Relaxed structures from a DFT study of Ni on Ge's site at the 30° Shockley partial in Ge (Fd-3m)

They can include metastable forms and reference structures, such as a clean host or a free molecule. Learned potentials proposed many of the starting structures, and made any amorphous part.

The defect in the dipole's cell (Ge575Ni), relaxed in r2SCAN:
576
Lattice="21.4749 -19.7064 0.976 20.3655 19.7064 -0.8394 0 0 16.0607" pbc="T T T"
Ge 12.514 9.43 -0.346
Ge 28.774 10.249 -0.274
Ge 17.224 6.15 -0.168
Ge 26.499 6.958 -0.182
Ge 19.524 9.419 -0.155
Ge 26.474 9.409 -0.196
Ge 14.85 10.249 -0.224
Ge 14.87 12.723 -0.208
Ge 21.949 2.86 -0.052
Ge 17.28 3.69 -0.096
Ge 24.253 3.683 -0.075
Ge 24.193 6.138 -0.134
Ge 19.547 6.96 -0.137
Ge 21.845 10.234 -0.148
Ge 21.85 12.693 -0.12
Ge 17.214 13.524 -0.134
Ge 24.166 13.512 -0.146
Ge 17.266 15.985 -0.056
Ge 24.203 15.97 -0.079
Ge 19.61 16.804 -0.031
Ge 19.753 -0.415 0.087
Ge 15.201 0.406 0.072
Ge 22.055 0.404 0.066
Ge 12.936 -0.429 0.154
Ge 12.971 -2.9 0.288
Ge 26.902 -2.867 0.261
Ge 31.688 -3.563 0.418
Ge 10.748 -6.303 0.463
Ge 31.672 -6.069 0.506
Ge 10.741 -3.895 0.461
Ge 8.411 -7.025 0.586
Ge 6.139 -2.896 0.7
Ge 34.031 -2.587 0.718
Ge 6.198 -0.41 0.874
Ge 3.941 0.428 0.974
Ge 41.271 -0.432 1.115
Ge 38.978 0.406 1.164
Ge 4.229 2.886 1.205
Ge 6.599 3.688 1.28
Ni 34.281 -0.401 1.413
Ge 6.649 6.157 1.368
Ge 34.569 3.76 1.523
Ge 34.582 6.2 1.553
Ge 8.998 6.947 1.575
Ge 11.349 10.289 1.629
Ge 13.712 6.141 1.742
Ge 29.967 7.001 1.685
Ge 29.947 9.442 1.701
Ge 9.599 -0.652 1.792
Ge 11.436 2.812 1.751
Ge 32.293 2.895 1.768
Ge 13.755 3.674 1.829
Ge 27.674 6.147 1.813
Ge 16.04 6.966 1.822
Ge 16.026 9.433 1.796
Ge 18.357 10.241 1.848
Ge 25.315 10.225 1.82
Ge 25.313 12.676 1.842
Ge 18.461 2.865 1.936
Ge 25.43 2.864 1.932
Ge 20.775 3.68 1.943
Ge 27.728 3.691 1.874
Ge 20.715 6.137 1.88
Ge 23.029 6.953 1.873
Ge 23.003 9.409 1.856
Ge 18.369 12.704 1.875
Ge 20.696 13.519 1.896
Ge 30.206 -0.381 2.046
Ge 25.572 0.407 2.025
Ge 20.745 15.978 1.971
Ge 23.069 16.805 1.951
Ge 16.29 -0.419 2.133
Ge 23.266 -0.417 2.063
Ge 11.749 0.384 2.133
Ge 18.591 0.409 2.091
Ge 18.756 -16.829 2.2
Ge 21.078 -15.989 2.177
Ge 21.073 -3.689 2.207
Ge 16.424 -2.875 2.225
Ge 23.389 -2.872 2.21
Ge 21.135 -13.53 2.254
Ge 16.524 -12.692 2.314
Ge 23.463 -12.71 2.266
Ge 16.526 -10.24 2.337
Ge 23.482 -10.246 2.297
Ge 18.838 -9.421 2.295
Ge 25.814 -9.432 2.341
Ge 18.815 -6.965 2.28
Ge 25.805 -6.966 2.318
Ge 14.175 -6.166 2.349
Ge 21.13 -6.147 2.267
Ge 14.131 -3.711 2.293
Ge 28.101 -3.678 2.307
Ge 28.139 -6.145 2.395
Ge 9.582 -3.009 2.434
Ge 30.432 -2.817 2.369
Ge 30.496 -10.27 2.504
Ge 11.898 -9.464 2.463
Ge 11.883 -7.024 2.483
Ge 32.455 0.524 2.5
Ge 32.841 -6.924 2.55
Ge 7.255 -6.219 2.611
Ge 35.169 -6.073 2.727
Ge 7.277 -3.779 2.653
Ge 35.194 -3.558 2.759
Ge 7.575 0.377 2.797
Ge 37.581 -2.865 2.925
Ge 2.821 -0.429 2.974
Ge 0.535 0.416 3.034
Ge 37.754 -0.401 3.121
Ge 35.45 0.485 3.207
Ge 7.801 2.825 3.271
Ge 35.688 2.922 3.508
Ge 10.177 6.087 3.62
Ge 33.433 7.009 3.582
Ge 10.173 3.588 3.683
Ge 31.122 3.859 3.709
Ge 31.103 6.271 3.701
Ge 12.512 6.949 3.718
Ge 12.514 9.437 3.666
Ge 28.792 10.233 3.738
Ge 17.218 6.144 3.847
Ge 26.511 6.963 3.827
Ge 26.481 9.415 3.816
Ge 14.843 10.278 3.775
Ge 14.852 12.765 3.781
Ge 14.951 2.856 3.882
Ge 28.886 2.884 3.884
Ge 17.274 3.682 3.921
Ge 24.262 3.68 3.936
Ge 24.204 6.137 3.878
Ge 19.542 6.957 3.878
Ge 19.524 9.417 3.857
Ge 21.845 10.235 3.865
Ge 21.857 12.695 3.89
Ge 17.202 13.539 3.877
Ge 24.177 13.514 3.865
Ge 24.223 15.973 3.93
Ge 28.958 0.416 4.006
Ge 21.957 2.861 3.96
Ge 17.251 16.003 3.957
Ge 19.592 16.813 3.988
Ge 19.801 -0.413 4.088
Ge 26.677 -0.416 4.077
Ge 15.077 0.403 4.12
Ge 22.102 0.407 4.066
Ge 22.212 -16.82 4.176
Ge 17.636 -15.974 4.236
Ge 24.553 -15.988 4.196
Ge 17.598 -3.695 4.232
Ge 24.572 -3.692 4.24
Ge 19.901 -2.869 4.203
Ge 12.769 -0.455 4.231
Ge 17.67 -13.52 4.302
Ge 24.618 -13.526 4.277
Ge 19.986 -12.698 4.271
Ge 26.959 -12.714 4.34
Ge 19.996 -10.24 4.3
Ge 22.318 -9.424 4.301
Ge 15.347 -6.973 4.345
Ge 22.299 -6.964 4.284
Ge 24.624 -6.151 4.31
Ge 17.654 -6.15 4.289
Ge 12.973 -2.903 4.309
Ge 26.894 -2.864 4.278
Ge 13.069 -10.266 4.441
Ge 26.989 -10.243 4.364
Ge 15.369 -9.424 4.356
Ge 29.342 -6.941 4.433
Ge 29.329 -9.426 4.483
Ge 10.702 -6.175 4.487
Ge 31.678 -6.075 4.525
Ge 10.685 -3.712 4.491
Ge 31.695 -3.578 4.453
Ge 8.408 -7.024 4.601
Ge 6.183 -2.926 4.704
Ge 34.084 -2.804 4.835
Ge 6.395 -0.459 4.818
Ge 4.092 0.407 4.936
Ge 32.304 0.658 5.045
Ge 41.176 -0.42 5.143
Ge 38.869 0.426 5.206
Ge 4.252 2.876 5.207
Ge 34.456 -0.384 5.295
Ge 6.613 3.679 5.275
Ge 6.657 6.15 5.372
Ge 34.581 3.807 5.524
Ge 34.587 6.234 5.578
Ge 9.002 6.942 5.586
Ge 11.346 10.28 5.646
Ge 32.287 3.013 5.656
Ge 29.961 7.008 5.747
Ge 29.947 9.447 5.742
Ge 11.405 2.794 5.781
Ge 13.738 3.657 5.848
Ge 13.701 6.13 5.759
Ge 27.667 6.155 5.835
Ge 16.031 6.965 5.831
Ge 16.02 9.436 5.796
Ge 25.315 10.222 5.834
Ge 18.467 2.865 5.947
Ge 27.714 3.701 5.882
Ge 20.719 6.138 5.891
Ge 23.032 6.953 5.882
Ge 23.003 9.408 5.868
Ge 18.355 10.24 5.856
Ge 18.37 12.703 5.878
Ge 25.309 12.672 5.862
Ge 20.7 13.52 5.902
Ge 30.259 -0.36 5.978
Ge 25.422 2.866 5.956
Ge 20.779 3.682 5.954
Ge 20.755 15.98 5.973
Ge 23.08 16.807 5.955
Ge 16.328 -0.42 6.099
Ge 23.242 -0.417 6.105
Ge 18.619 0.411 6.072
Ge 25.538 0.411 6.081
Ge 18.74 -16.817 6.231
Ge 21.07 -15.988 6.199
Ge 21.072 -3.688 6.225
Ge 16.429 -2.876 6.231
Ge 23.386 -2.871 6.228
Ge 21.129 -13.527 6.272
Ge 16.533 -12.679 6.327
Ge 23.457 -12.704 6.284
Ge 23.482 -10.241 6.313
Ge 18.841 -9.415 6.314
Ge 18.815 -6.961 6.301
Ge 25.81 -6.96 6.334
Ge 21.129 -6.145 6.286
Ge 14.137 -3.714 6.314
Ge 28.112 -3.662 6.324
Ge 11.577 0.358 6.255
Ge 16.53 -10.231 6.355
Ge 25.813 -9.426 6.359
Ge 11.888 -7.028 6.447
Ge 14.181 -6.168 6.357
Ge 28.141 -6.133 6.409
Ge 30.444 -2.801 6.39
Ge 30.496 -10.277 6.519
Ge 11.899 -9.465 6.453
Ge 32.838 -6.939 6.576
Ge 7.249 -6.225 6.632
Ge 9.551 -3.003 6.582
Ge 7.255 -3.788 6.701
Ge 35.18 -6.14 6.783
Ge 35.214 -3.669 6.863
Ge 2.875 -0.424 6.919
Ge 7.392 0.412 6.919
Ge 37.579 -2.878 6.96
Ge 0.581 0.418 6.99
Ge 37.742 -0.411 7.237
Ge 9.53 -0.649 7.253
Ge 7.763 2.845 7.303
Ge 35.45 0.456 7.393
Ge 35.655 2.92 7.507
Ge 10.167 6.086 7.639
Ge 33.43 7.024 7.608
Ge 10.153 3.592 7.705
Ge 31.156 3.719 7.732
Ge 31.136 6.176 7.723
Ge 12.505 6.942 7.735
Ge 12.514 9.426 7.681
Ge 26.499 6.961 7.846
Ge 26.474 9.411 7.834
Ge 14.853 10.241 7.798
Ge 28.775 10.249 7.755
Ge 14.877 12.711 7.813
Ge 14.967 2.856 7.893
Ge 28.872 2.896 7.893
Ge 17.281 3.692 7.93
Ge 24.193 6.139 7.895
Ge 17.224 6.152 7.856
Ge 19.548 6.961 7.889
Ge 19.525 9.42 7.869
Ge 21.846 10.235 7.878
Ge 21.85 12.694 7.904
Ge 17.218 13.518 7.89
Ge 24.167 13.512 7.881
Ge 24.204 15.97 7.948
Ge 29.065 0.448 7.985
Ge 21.948 2.861 7.977
Ge 24.251 3.685 7.954
Ge 17.275 15.979 7.969
Ge 19.616 16.806 7.998
Ge 19.755 -0.414 8.115
Ge 26.764 -0.409 8.075
Ge 15.202 0.407 8.102
Ge 22.057 0.406 8.092
Ge 22.227 -16.82 8.184
Ge 24.566 -15.992 8.198
Ge 17.59 -3.691 8.25
Ge 19.893 -2.869 8.219
Ge 12.937 -0.429 8.184
Ge 17.611 -15.977 8.263
Ge 17.661 -13.52 8.323
Ge 24.623 -13.53 8.284
Ge 19.98 -12.703 8.29
Ge 26.965 -12.724 8.349
Ge 19.996 -10.244 8.316
Ge 22.316 -9.425 8.318
Ge 22.302 -6.965 8.299
Ge 17.643 -6.147 8.307
Ge 24.624 -6.149 8.325
Ge 24.573 -3.688 8.255
Ge 12.972 -2.901 8.318
Ge 26.895 -2.863 8.292
Ge 26.989 -10.251 8.377
Ge 15.363 -9.426 8.374
Ge 15.337 -6.976 8.364
Ge 29.332 -6.947 8.448
Ge 13.051 -10.239 8.464
Ge 29.325 -9.432 8.497
Ge 10.75 -6.306 8.496
Ge 31.666 -6.087 8.546
Ge 10.742 -3.897 8.492
Ge 31.669 -3.591 8.484
Ge 8.412 -7.025 8.616
Ge 6.141 -2.898 8.728
Ge 34.042 -2.829 8.882
Ge 6.194 -0.411 8.895
Ge 3.935 0.427 8.993
Ge 41.293 -0.43 9.137
Ge 39.015 0.418 9.195
Ge 4.227 2.884 9.234
Ge 6.597 3.685 9.309
Ge 34.269 -0.389 9.401
Ge 6.647 6.153 9.397
Ge 34.567 3.765 9.561
Ge 34.585 6.204 9.592
Ge 8.996 6.94 9.605
Ge 29.958 7.017 9.725
Ge 29.944 9.453 9.739
Ge 11.347 10.27 9.66
Ge 9.595 -0.653 9.82
Ge 11.435 2.811 9.78
Ge 32.262 2.997 9.778
Ge 13.712 6.138 9.77
Ge 27.668 6.157 9.846
Ge 16.041 6.961 9.849
Ge 16.029 9.424 9.821
Ge 25.315 10.226 9.85
Ge 13.755 3.672 9.859
Ge 27.714 3.703 9.906
Ge 20.715 6.139 9.91
Ge 23.029 6.955 9.903
Ge 23.002 9.41 9.885
Ge 18.36 10.235 9.874
Ge 18.375 12.695 9.9
Ge 25.312 12.677 9.872
Ge 20.701 13.515 9.923
Ge 18.461 2.867 9.966
Ge 25.422 2.867 9.965
Ge 20.776 3.682 9.973
Ge 20.752 15.974 9.998
Ge 23.074 16.803 9.98
Ge 23.256 -0.417 10.095
Ge 30.102 -0.391 10.069
Ge 18.594 0.412 10.121
Ge 25.554 0.411 10.06
Ge 18.763 -16.818 10.235
Ge 21.084 -15.987 10.209
Ge 21.071 -3.689 10.237
Ge 23.383 -2.872 10.239
Ge 16.293 -0.417 10.164
Ge 11.746 0.383 10.163
Ge 21.137 -13.528 10.284
Ge 23.463 -12.71 10.297
Ge 23.482 -10.248 10.327
Ge 18.838 -9.42 10.327
Ge 18.815 -6.965 10.311
Ge 25.802 -6.969 10.349
Ge 21.128 -6.146 10.298
Ge 14.131 -3.71 10.324
Ge 28.089 -3.68 10.342
Ge 16.425 -2.874 10.256
Ge 16.526 -12.688 10.35
Ge 16.526 -10.238 10.371
Ge 25.811 -9.434 10.372
Ge 14.175 -6.165 10.382
Ge 28.13 -6.146 10.428
Ge 30.409 -2.822 10.421
Ge 32.254 0.638 10.414
Ge 30.494 -10.28 10.534
Ge 11.899 -9.463 10.505
Ge 11.884 -7.023 10.52
Ge 9.581 -3.009 10.464
Ge 32.843 -6.95 10.588
Ge 7.255 -6.221 10.642
Ge 7.276 -3.78 10.684
Ge 35.194 -6.165 10.787
Ge 7.568 0.374 10.824
Ge 35.236 -3.7 10.866
Ge 37.608 -2.903 10.963
Ge 2.833 -0.43 11
Ge 0.552 0.412 11.062
Ge 37.897 -0.445 11.19
Ge 35.64 0.382 11.329
Ge 7.798 2.821 11.3
Ge 35.698 2.868 11.511
Ge 10.176 6.08 11.65
Ge 33.439 6.99 11.629
Ge 10.171 3.583 11.713
Ge 31.097 6.284 11.742
Ge 12.511 6.939 11.75
Ge 12.515 9.424 11.699
Ge 31.107 3.877 11.753
Ge 26.478 9.418 11.85
Ge 14.853 10.239 11.816
Ge 28.79 10.235 11.776
Ge 14.874 12.709 11.834
Ge 14.951 2.857 11.912
Ge 28.875 2.889 11.91
Ge 17.218 6.144 11.878
Ge 24.202 6.139 11.91
Ge 19.542 6.957 11.908
Ge 26.509 6.966 11.863
Ge 19.524 9.417 11.888
Ge 21.845 10.234 11.895
Ge 21.857 12.693 11.922
Ge 17.215 13.51 11.91
Ge 24.177 13.512 11.897
Ge 28.92 0.42 12.048
Ge 21.956 2.863 11.993
Ge 17.274 3.683 11.952
Ge 24.26 3.683 11.971
Ge 17.268 15.968 11.995
Ge 24.224 15.972 11.961
Ge 19.604 16.802 12.02
Ge 19.801 -0.412 12.122
Ge 26.652 -0.415 12.117
Ge 22.102 0.408 12.102
Ge 22.215 -16.822 12.208
Ge 24.554 -15.991 12.228
Ge 19.9 -2.869 12.234
Ge 15.076 0.404 12.151
Ge 17.631 -15.988 12.271
Ge 17.669 -13.53 12.336
Ge 24.618 -13.529 12.308
Ge 19.984 -12.706 12.302
Ge 19.993 -10.246 12.331
Ge 22.314 -9.429 12.331
Ge 22.294 -6.969 12.314
Ge 17.653 -6.151 12.321
Ge 24.617 -6.155 12.34
Ge 17.597 -3.695 12.264
Ge 24.561 -3.696 12.27
Ge 12.972 -2.902 12.34
Ge 26.875 -2.865 12.308
Ge 12.768 -0.454 12.262
Ge 26.958 -12.718 12.371
Ge 26.987 -10.247 12.393
Ge 15.369 -9.427 12.39
Ge 15.347 -6.975 12.377
Ge 13.073 -10.278 12.481
Ge 29.326 -9.434 12.512
Ge 29.337 -6.95 12.46
Ge 10.7 -6.172 12.52
Ge 10.683 -3.708 12.523
Ge 31.69 -3.6 12.488
Ge 8.407 -7.023 12.636
Ge 31.674 -6.094 12.555
Ge 6.183 -2.927 12.735
Ge 34.083 -2.86 12.869
Ge 6.395 -0.459 12.851
Ge 4.092 0.404 12.97
Ge 32.346 0.613 12.985
Ge 41.231 -0.434 13.191
Ge 4.252 2.874 13.239
Ge 34.491 -0.446 13.337
Ge 38.949 0.405 13.254
Ge 6.613 3.676 13.306
Ge 6.657 6.148 13.402
Ge 34.605 3.718 13.57
Ge 34.6 6.172 13.612
Ge 9.002 6.938 13.616
Ge 32.295 2.967 13.659
Ge 11.346 10.271 13.676
Ge 11.404 2.794 13.812
Ge 13.701 6.128 13.792
Ge 29.964 7.001 13.793
Ge 16.024 9.424 13.841
Ge 29.947 9.442 13.78
Ge 13.737 3.655 13.88
Ge 27.719 3.699 13.919
Ge 20.717 6.139 13.923
Ge 27.667 6.153 13.868
Ge 16.032 6.957 13.869
Ge 23.03 6.954 13.915
Ge 23.001 9.409 13.901
Ge 18.357 10.234 13.893
Ge 25.313 10.222 13.867
Ge 18.374 12.696 13.92
Ge 25.307 12.672 13.895
Ge 20.702 13.514 13.937
Ge 30.28 -0.372 13.972
Ge 18.466 2.866 13.979
Ge 25.424 2.865 13.99
Ge 20.778 3.682 13.986
Ge 20.757 15.973 14.009
Ge 23.082 16.805 13.989
Ge 16.327 -0.42 14.13
Ge 23.242 -0.418 14.146
Ge 18.618 0.411 14.104
Ge 25.54 0.409 14.128
Ge 21.069 -15.992 14.233
Ge 18.743 -16.831 14.262
Ge 21.129 -13.532 14.303
Ge 23.457 -12.707 14.315
Ge 23.48 -10.244 14.343
Ge 18.838 -9.424 14.345
Ge 18.813 -6.967 14.332
Ge 21.126 -6.149 14.316
Ge 14.136 -3.714 14.344
Ge 21.069 -3.691 14.256
Ge 28.098 -3.667 14.344
Ge 16.428 -2.876 14.262
Ge 23.382 -2.874 14.259
Ge 11.575 0.358 14.287
Ge 16.53 -12.697 14.361
Ge 16.526 -10.244 14.386
Ge 25.813 -9.43 14.389
Ge 25.806 -6.963 14.362
Ge 14.179 -6.168 14.388
Ge 28.139 -6.137 14.435
Ge 30.43 -2.811 14.411
Ge 30.495 -10.281 14.548
Ge 11.898 -9.466 14.484
Ge 11.886 -7.028 14.477
Ge 32.837 -6.948 14.606
Ge 9.548 -3 14.613
Ge 7.246 -6.224 14.665
Ge 7.253 -3.786 14.734
Ge 35.185 -6.167 14.807
Ge 35.201 -3.705 14.91
Ge 37.582 -2.904 14.978
Ge 2.887 -0.426 14.965
Ge 0.596 0.411 15.041
Ge 7.39 0.412 14.954
Ge 37.752 -0.438 15.234
Ge 9.529 -0.647 15.286
Ge 7.764 2.846 15.335
Ge 35.41 0.231 15.562
Ge 35.629 2.773 15.571
Ge 33.436 7.004 15.627
Ge 10.154 3.593 15.736
Ge 10.168 6.088 15.671
Ge 31.194 3.659 15.774
Ge 31.151 6.133 15.753
Ge 12.506 6.944 15.768
Ge 14.966 2.856 15.924
Ge 28.89 2.883 15.921
Ge 29.13 0.437 16.02
Ge 26.802 -0.411 16.11
Ge 22.228 -16.822 16.216
Ge 24.567 -15.993 16.231
Ge 17.577 -16.026 16.294
Ge 24.625 -13.529 16.315
Ge 19.969 -12.721 16.32
Ge 19.99 -10.256 16.347
Ge 22.313 -9.431 16.348
Ge 22.3 -6.968 16.329
Ge 17.642 -6.15 16.337
Ge 17.588 -3.693 16.28
Ge 24.574 -3.688 16.284
Ge 19.893 -2.871 16.251
Ge 17.646 -13.556 16.355
Ge 26.967 -12.724 16.38
Ge 26.991 -10.248 16.406
Ge 15.362 -9.431 16.403
Ge 15.335 -6.979 16.393
Ge 24.626 -6.151 16.354
Ge 13.052 -10.252 16.485
Ge 29.33 -9.429 16.525
Ge 29.336 -6.939 16.473
